Relaxed surfaces of Cu2CdGeTe3Se (Cm)

Miller indices refer to the conventional cell with roughly a = 8.5 Å, b = 8.6 Å, c = 7.2 Å, beta = 125.7°. A slab's termination, or an adsorbate's site, needn't be the most stable one. Unless it was free, the lattice is the bulk crystal's, which may come from another functional.

A (010) slab (6 Cd, 12 Cu, 6 Ge, 6 Se and 18 Te atoms), relaxed in r2SCAN+rVV10:
48
Lattice="8.5515 0 0 0.1186 11.6833 0 0 0 27.4585" pbc="T T F"
Te 6.579 4.48 7.02
Te 2.219 4.297 7.37
Cu 4.44 5.316 7.892
Cu 0.081 5.434 8.047
Ge 6.651 8.986 8.973
Cd 6.409 2.814 9.249
Te 0.202 1.159 9.38
Se 4.166 1.325 9.427
Ge 2.264 2.773 9.475
Te 4.588 7.23 9.498
Se 8.415 7.229 9.525
Cd 2.134 8.366 9.952
Te 6.511 10.302 11.354
Cu 4.31 0.109 11.46
Te 2.196 4.464 11.509
Cu 0.059 5.87 11.501
Te 6.468 4.486 11.614
Cu 8.463 0.109 11.677
Cu 4.324 5.894 11.688
Te 2.238 10.456 11.769
Cd 6.425 8.705 13.646
Te 4.454 1.288 13.737
Se 8.425 1.34 13.742
Ge 6.54 2.901 13.681
Te 0.237 7.129 13.721
Se 4.208 7.182 13.717
Cd 2.09 2.864 13.813
Ge 2.323 8.743 13.777
Te 6.455 4.615 15.69
Cu 8.541 0.052 15.771
Cu 4.247 5.951 15.781
Te 2.251 10.328 15.844
Te 6.531 10.306 15.949
Cu 4.276 0.029 15.958
Cu 0.093 5.951 15.999
Te 2.176 4.461 16.104
Cd 6.351 2.524 17.507
Se 4.08 1.388 17.933
Te 0.253 1.389 17.96
Se 8.501 7.167 18.031
Ge 6.599 8.614 17.984
Te 4.537 7.001 18.078
Cd 2.193 8.656 18.21
Ge 2.316 3.144 18.486
Cu 4.416 11.276 19.412
Cu 0.223 11.158 19.566
Te 6.554 10.138 20.088
Te 2.362 10.322 20.439
